Relaxed structures: Pm-3m YPt3(100) on R-3m AgInO2(01-12)

5 cells of YPt3(100) on 4 of AgInO2(01-12), with [02-1] along [4-1-3-1]; the film is strained by +1.8% and +1.3% in the plane and −1.6% along its normal. The learned potential PET-MAD placed the film on the substrate, for up to three pairs of terminations. DFT then relaxed up to 6 Å on each side of the interface, with the rest of the substrate held and the rest of the film rigid, and the same atoms of each slab alone.

The interface (36 Ag, 36 In, 72 O, 45 Pt and 15 Y atoms), relaxed in r2SCAN+rVV10:
204
Lattice="6.5509 6.5816 0 -6.5509 6.5816 0 0 0 48" pbc="T T F"
O -0.001 2.051 6.624
O -3.276 8.633 6.624
O -0.001 8.633 6.624
O 3.275 8.633 6.624
Ag 0.001 0.081 7.316
In -1.638 3.17 7.263
In 1.637 3.17 7.263
Ag -3.275 6.663 7.316
Ag 0.001 6.663 7.316
Ag 3.276 6.663 7.316
In -1.638 9.751 7.263
In 1.637 9.751 7.263
O -3.275 4.594 7.725
O 0 4.594 7.725
O 3.275 4.594 7.725
O 0 11.176 7.725
O -1.638 2.88 9.394
O 1.638 2.88 9.394
O -1.638 9.462 9.394
O 1.638 9.462 9.394
In -3.275 4.196 9.897
In 0 4.196 9.897
In 3.276 4.196 9.897
In 0 10.778 9.897
Ag -4.911 7.475 9.981
Ag -1.635 7.475 9.981
Ag 1.64 7.475 9.981
Ag 4.916 7.475 9.981
O -4.913 5.473 10.512
O -1.637 5.473 10.512
O 1.638 5.473 10.512
O 4.913 5.473 10.512
O -3.275 3.678 12.025
O 0 3.678 12.025
O 3.275 3.678 12.025
O 0 10.26 12.025
Ag 0 1.691 12.621
In -4.913 4.982 12.621
In -1.638 4.982 12.621
In 1.638 4.982 12.621
In 4.913 4.982 12.621
Ag -3.275 8.273 12.621
Ag 0 8.273 12.621
Ag 3.275 8.273 12.621
O -3.275 6.286 13.218
O 0 6.286 13.218
O 3.275 6.286 13.218
O 0 12.868 13.218
O -1.638 4.493 14.742
O 1.638 4.493 14.742
O -1.638 11.075 14.742
O 1.638 11.075 14.742
Ag -1.638 2.506 15.338
Ag 1.638 2.506 15.338
In -3.275 5.797 15.338
In 0 5.797 15.338
In 3.275 5.797 15.338
Ag -1.638 9.088 15.338
Ag 1.638 9.088 15.338
In 0 12.379 15.338
O -4.913 7.101 15.935
O -1.638 7.101 15.935
O 1.638 7.101 15.935
O 4.913 7.101 15.935
O -3.275 5.308 17.459
O 0 5.309 17.459
O 3.276 5.309 17.459
O 0 11.89 17.459
Ag -3.275 3.321 18.055
Ag 0 3.321 18.055
Ag 3.275 3.321 18.055
In -4.913 6.612 18.055
In -1.638 6.612 18.055
In 1.638 6.612 18.055
In 4.913 6.612 18.055
Ag 0 9.903 18.055
O 0 1.334 18.652
O -3.275 7.916 18.652
O 0 7.916 18.652
O 3.275 7.916 18.652
O -4.913 6.123 20.177
O -1.638 6.123 20.177
O 1.638 6.123 20.177
O 4.913 6.123 20.177
In 0 0.846 20.773
Ag -1.638 4.136 20.773
Ag 1.638 4.136 20.773
In -3.275 7.427 20.773
In 0 7.427 20.773
In 3.275 7.427 20.773
Ag -1.638 10.718 20.773
Ag 1.638 10.718 20.773
O -1.638 2.149 21.369
O 1.638 2.15 21.369
O -1.638 8.731 21.369
O 1.638 8.731 21.369
O 0 0.357 22.893
O -3.276 6.939 22.893
O 0 6.939 22.893
O 3.275 6.939 22.893
In -1.638 1.661 23.49
In 1.638 1.661 23.49
Ag -3.275 4.951 23.49
Ag 0 4.952 23.49
Ag 3.275 4.952 23.49
In -1.638 8.242 23.49
In 1.638 8.242 23.49
Ag 0 11.533 23.49
O 0 2.964 24.086
O -3.275 9.546 24.086
O 0 9.546 24.086
O 3.275 9.546 24.086
O 4.869 7.741 25.571
O -4.868 7.756 25.575
O 1.595 7.742 25.661
O -1.593 7.792 25.665
In -0.001 2.456 26.128
Ag -4.901 5.77 26.178
Ag 4.947 5.775 26.173
In 3.261 9.033 26.21
In -3.267 9.08 26.231
In 0.013 9.112 26.227
Ag 1.564 5.73 26.257
Ag -1.629 5.781 26.256
O 1.604 3.725 26.822
O -1.671 3.761 26.774
O 1.643 10.343 26.8
O -1.574 10.397 26.845
O -0.075 1.739 28.092
O -3.145 8.689 28.339
O 3.227 8.627 28.387
In -1.506 3.115 28.838
Ag 0.073 6.754 28.829
In 1.465 2.975 28.935
Ag 2.888 6.544 28.863
O 0.092 8.968 28.934
In 1.855 10.294 28.942
O -5.071 5.773 29.044
Ag 5.809 6.397 29.042
Ag -2.796 6.663 28.958
In -1.744 10.282 28.991
O -0.052 4.668 29.27
O 2.826 4.518 29.492
O -2.741 4.57 29.846
Y -5.017 6.301 31.126
Y -1.055 5.047 31.225
Y 0.145 8.893 31.238
Pt 0.225 2.366 31.435
Y 4.157 7.65 31.394
Pt -1.079 11.559 31.402
Y 2.843 3.788 31.543
Pt 1.543 6.436 31.562
Pt -2.428 7.67 31.621
Pt 2.747 10.202 31.571
Pt -1.715 3.056 33.38
Pt 0.832 4.386 33.426
Pt -3.085 5.662 33.41
Pt -0.448 6.993 33.438
Pt 6.123 6.967 33.353
Pt -4.423 8.285 33.417
Pt 2.16 8.35 33.421
Pt -1.703 9.653 33.436
Pt 0.84 10.955 33.38
Pt 3.523 5.73 33.459
Pt 0.226 2.394 35.421
Y 2.829 3.709 35.414
Y -1.107 5.029 35.426
Y -5.031 6.337 35.414
Pt 1.53 6.371 35.427
Pt -2.41 7.668 35.418
Y 4.168 7.689 35.417
Y 0.218 8.991 35.431
Pt 2.833 10.298 35.412
Pt -1.095 11.618 35.428
Pt -1.751 3.06 37.409
Pt 0.87 4.373 37.409
Pt -3.061 5.689 37.409
Pt 3.49 5.692 37.409
Pt -0.441 7.009 37.409
Pt 6.11 7.006 37.409
Pt -4.371 8.325 37.409
Pt 2.18 8.322 37.409
Pt -1.751 9.638 37.409
Pt 0.869 10.958 37.409
Pt 0.214 2.402 39.409
Y 2.837 3.718 39.431
Y -1.094 5.035 39.431
Y -5.025 6.351 39.431
Pt 1.524 6.351 39.409
Pt -2.407 7.667 39.409
Y 4.147 7.667 39.431
Y 0.216 8.984 39.431
Pt 2.834 10.3 39.409
Pt -1.096 11.616 39.409
Pt -1.753 3.063 41.337
Pt 0.87 4.375 41.34
Pt -3.06 5.692 41.34
Pt 3.488 5.696 41.337
Pt -0.443 7.012 41.337
Pt 6.111 7.008 41.34
Pt -4.373 8.329 41.337
Pt 2.18 8.324 41.34
Pt -1.75 9.641 41.34
Pt 0.867 10.961 41.337

The strained slab of Pm-3m YPt3(100) alone (45 Pt and 15 Y atoms), relaxed in r2SCAN+rVV10:
60
Lattice="6.5509 6.5816 0 -6.5509 6.5816 0 0 0 24" pbc="T T F"
Y 2.841 3.735 7.019
Y -1.09 5.051 7.019
Y -5.02 6.367 7.019
Y 4.151 7.683 7.019
Y 0.221 8.999 7.019
Pt 0.221 2.418 7.271
Pt -3.709 3.734 7.271
Pt 1.531 6.367 7.271
Pt -2.399 7.684 7.271
Pt -1.089 11.633 7.271
Pt -0.434 0.443 9.105
Pt -1.744 3.076 9.107
Pt 0.876 4.392 9.105
Pt -3.054 5.709 9.105
Pt 3.496 5.709 9.107
Pt -0.434 7.025 9.107
Pt -4.364 8.341 9.107
Pt 2.187 8.341 9.105
Pt -1.744 9.658 9.105
Pt 0.876 10.974 9.107
Pt 0.221 2.417 11.114
Pt -3.709 3.734 11.115
Y 2.842 3.734 11.122
Y -1.089 5.051 11.122
Y -5.019 6.367 11.122
Pt 1.531 6.366 11.115
Pt -2.399 7.683 11.115
Y 4.152 7.683 11.122
Y 0.222 8.999 11.122
Pt -1.089 11.632 11.115
Pt -0.434 0.441 13.11
Pt -1.744 3.077 13.109
Pt 0.877 4.39 13.11
Pt -3.054 5.707 13.11
Pt 3.496 5.71 13.109
Pt -0.434 7.026 13.109
Pt -4.365 8.342 13.109
Pt 2.187 8.339 13.11
Pt -1.744 9.656 13.11
Pt 0.876 10.975 13.109
Pt 0.221 2.419 15.11
Pt -3.71 3.735 15.11
Y 2.843 3.736 15.132
Y -1.087 5.052 15.132
Y -5.018 6.368 15.132
Pt 1.531 6.368 15.11
Pt -2.4 7.684 15.11
Y 4.154 7.684 15.132
Y 0.223 9.001 15.132
Pt -1.09 11.633 15.11
Pt -0.433 0.443 17.04
Pt -1.746 3.081 17.038
Pt 0.877 4.393 17.04
Pt -3.054 5.709 17.04
Pt 3.494 5.713 17.038
Pt -0.436 7.03 17.038
Pt -4.367 8.346 17.038
Pt 2.187 8.341 17.04
Pt -1.743 9.658 17.04
Pt 0.874 10.979 17.038

The interface (36 Ag, 36 In, 72 O, 45 Pt and 15 Y atoms), relaxed in r2SCAN+rVV10:
204
Lattice="6.5509 6.5816 0 -6.5509 6.5816 0 0 0 48" pbc="T T F"
O -0.001 2.051 6.542
O -3.276 8.633 6.542
O -0.001 8.633 6.542
O 3.275 8.633 6.542
Ag 0.001 0.081 7.234
In -1.638 3.17 7.181
In 1.637 3.17 7.181
Ag -3.275 6.663 7.234
Ag 0.001 6.663 7.234
Ag 3.276 6.663 7.234
In -1.638 9.751 7.181
In 1.637 9.751 7.181
O -3.275 4.594 7.643
O 0 4.594 7.643
O 3.275 4.594 7.643
O 0 11.176 7.643
O -1.638 2.88 9.312
O 1.638 2.88 9.312
O -1.638 9.462 9.312
O 1.638 9.462 9.312
In -3.275 4.196 9.815
In 0 4.196 9.815
In 3.276 4.196 9.815
In 0 10.778 9.815
Ag -4.911 7.475 9.899
Ag -1.635 7.475 9.899
Ag 1.64 7.475 9.899
Ag 4.916 7.475 9.899
O -4.913 5.473 10.43
O -1.637 5.473 10.43
O 1.638 5.473 10.43
O 4.913 5.473 10.43
O -3.275 3.678 11.943
O 0 3.678 11.943
O 3.275 3.678 11.943
O 0 10.26 11.943
Ag 0 1.691 12.539
In -4.913 4.982 12.539
In -1.638 4.982 12.539
In 1.638 4.982 12.539
In 4.913 4.982 12.539
Ag -3.275 8.273 12.539
Ag 0 8.273 12.539
Ag 3.275 8.273 12.539
O -3.275 6.286 13.136
O 0 6.286 13.136
O 3.275 6.286 13.136
O 0 12.868 13.136
O -1.638 4.493 14.66
O 1.638 4.493 14.66
O -1.638 11.075 14.66
O 1.638 11.075 14.66
Ag -1.638 2.506 15.256
Ag 1.638 2.506 15.256
In -3.275 5.797 15.256
In 0 5.797 15.256
In 3.275 5.797 15.256
Ag -1.638 9.088 15.256
Ag 1.638 9.088 15.256
In 0 12.379 15.256
O -4.913 7.101 15.852
O -1.638 7.101 15.852
O 1.638 7.101 15.852
O 4.913 7.101 15.852
O -3.275 5.308 17.377
O 0 5.309 17.377
O 3.276 5.309 17.377
O 0 11.89 17.377
Ag -3.275 3.321 17.973
Ag 0 3.321 17.973
Ag 3.275 3.321 17.973
In -4.913 6.612 17.973
In -1.638 6.612 17.973
In 1.638 6.612 17.973
In 4.913 6.612 17.973
Ag 0 9.903 17.973
O 0 1.334 18.57
O -3.275 7.916 18.57
O 0 7.916 18.57
O 3.275 7.916 18.57
O -4.913 6.123 20.094
O -1.638 6.123 20.094
O 1.638 6.123 20.094
O 4.913 6.123 20.094
In 0 0.846 20.691
Ag -1.638 4.136 20.691
Ag 1.638 4.136 20.691
In -3.275 7.427 20.691
In 0 7.427 20.691
In 3.275 7.427 20.691
Ag -1.638 10.718 20.691
Ag 1.638 10.718 20.691
O -1.638 2.149 21.286
O 1.638 2.15 21.286
O -1.638 8.731 21.286
O 1.638 8.731 21.286
O 0 0.357 22.811
O -3.276 6.939 22.811
O 0 6.939 22.811
O 3.275 6.939 22.811
In -1.638 1.661 23.407
In 1.638 1.661 23.407
Ag -3.275 4.951 23.407
Ag 0 4.952 23.407
Ag 3.275 4.952 23.407
In -1.638 8.242 23.407
In 1.638 8.242 23.407
Ag 0 11.533 23.407
O 0 2.964 24.003
O -3.275 9.546 24.003
O 0 9.546 24.003
O 3.275 9.546 24.003
O -1.647 7.732 25.52
O 1.645 7.75 25.52
O 4.913 7.745 25.526
O -4.92 7.753 25.523
In -0.005 2.49 26.111
Ag -1.667 5.737 26.137
Ag -4.911 5.766 26.144
Ag 1.663 5.758 26.113
Ag 4.91 5.754 26.14
In -3.28 9.055 26.114
In -0.004 9.055 26.095
In 3.277 9.061 26.122
O 1.641 3.777 26.74
O -1.647 10.341 26.731
O 1.637 10.352 26.733
O -1.645 3.748 26.765
O 0.026 1.953 28.203
O -3.302 8.525 28.224
O -0.007 8.548 28.162
O 3.258 8.516 28.235
Ag -3.23 6.526 28.814
In -1.631 9.738 28.846
In 1.616 9.83 28.849
In -1.624 3.152 28.91
In 1.622 3.277 28.858
Ag 3.411 6.546 28.872
Ag -6.504 6.582 28.9
O -3.31 4.507 29.333
O 3.328 4.518 29.341
O -0.067 4.557 29.308
O -0.045 11.124 29.364
Ag 0.288 6.89 29.496
Pt 3.381 3.63 31.323
Pt -2.897 3.775 31.337
Pt -0.293 5.087 31.344
Pt -1.747 7.717 31.281
Pt 4.842 7.718 31.253
Pt -0.596 11.624 31.347
Pt 0.838 2.389 31.367
Pt -4.414 6.439 31.361
Pt 2.244 6.362 31.428
Pt 0.935 8.92 31.353
Y 0.199 0.422 33.273
Pt -1.148 3.096 33.324
Y 1.537 4.361 33.323
Y -2.415 5.734 33.251
Pt 4.206 5.666 33.334
Pt 0.207 6.927 33.321
Y 2.874 8.333 33.262
Pt -3.685 8.383 33.293
Y -1.08 9.622 33.255
Pt 1.523 10.962 33.259
Pt 0.866 2.39 35.28
Pt -3.089 3.74 35.278
Pt 3.507 3.713 35.295
Pt -0.451 5.021 35.298
Pt -4.366 6.365 35.265
Pt 2.196 6.353 35.286
Pt -1.739 7.663 35.283
Pt 4.806 7.671 35.299
Pt 0.876 8.97 35.253
Pt -0.409 11.599 35.286
Y 0.216 0.424 37.282
Pt -1.091 3.058 37.263
Y 1.527 4.373 37.282
Y -2.404 5.69 37.282
Pt 4.15 5.691 37.263
Pt 0.219 7.007 37.263
Pt -3.711 8.324 37.263
Y 2.837 8.322 37.282
Y -1.094 9.639 37.282
Pt 1.529 10.956 37.263
Pt 0.873 2.399 39.312
Pt -3.058 3.716 39.312
Pt 3.492 3.719 39.315
Pt -0.439 5.035 39.315
Pt 2.183 6.348 39.312
Pt -4.369 6.351 39.315
Pt -1.748 7.665 39.312
Pt 4.802 7.668 39.315
Pt 0.871 8.984 39.315
Pt -0.437 11.614 39.312
Pt -1.095 3.059 41.154
Pt 4.146 5.691 41.154
Pt 0.216 7.008 41.154
Pt -3.715 8.324 41.154
Pt 1.526 10.957 41.154
Y 0.212 0.426 41.438
Y 1.522 4.375 41.438
Y -2.408 5.692 41.438
Y 2.832 8.324 41.438
Y -1.098 9.641 41.438

The strained slab of Pm-3m YPt3(100) alone (45 Pt and 15 Y atoms), relaxed in r2SCAN+rVV10:
60
Lattice="6.5509 6.5816 0 -6.5509 6.5816 0 0 0 24" pbc="T T F"
Pt 0.863 2.389 6.987
Pt -3.067 3.705 6.987
Pt 3.484 3.705 6.986
Pt -0.447 5.021 6.986
Pt -4.378 6.338 6.986
Pt 2.173 6.338 6.987
Pt -1.757 7.654 6.987
Pt 4.794 7.654 6.986
Pt 0.863 8.97 6.986
Pt -0.447 11.603 6.987
Y 0.208 0.414 8.858
Pt -1.102 3.047 8.905
Y 1.519 4.363 8.858
Y -2.412 5.679 8.858
Pt 4.139 5.679 8.905
Pt 0.208 6.996 8.905
Pt -3.722 8.312 8.905
Y 2.829 8.312 8.858
Y -1.102 9.629 8.858
Pt 1.519 10.945 8.905
Pt 0.864 2.388 10.885
Pt -3.066 3.705 10.885
Pt 3.484 3.706 10.885
Pt -0.446 5.022 10.885
Pt -4.377 6.338 10.885
Pt 2.174 6.337 10.885
Pt -1.756 7.654 10.885
Pt 4.795 7.655 10.885
Pt 0.864 8.971 10.885
Pt -0.446 11.603 10.885
Y 0.208 0.413 12.884
Pt -1.099 3.047 12.864
Y 1.518 4.362 12.884
Y -2.412 5.679 12.884
Pt 4.141 5.68 12.864
Pt 0.211 6.996 12.864
Pt -3.72 8.313 12.864
Y 2.829 8.311 12.884
Y -1.102 9.628 12.884
Pt 1.521 10.945 12.864
Pt 0.864 2.388 14.914
Pt -3.066 3.705 14.914
Pt 3.483 3.708 14.917
Pt -0.447 5.024 14.917
Pt -4.378 6.34 14.917
Pt 2.175 6.337 14.914
Pt -1.756 7.654 14.914
Pt 4.794 7.657 14.917
Pt 0.863 8.973 14.917
Pt -0.446 11.602 14.914
Pt -1.103 3.048 16.756
Pt 4.138 5.68 16.756
Pt 0.207 6.997 16.756
Pt -3.723 8.313 16.756
Pt 1.518 10.946 16.756
Y 0.204 0.415 17.04
Y 1.514 4.364 17.04
Y -2.417 5.681 17.04
Y 2.824 8.313 17.04
Y -1.107 9.63 17.04
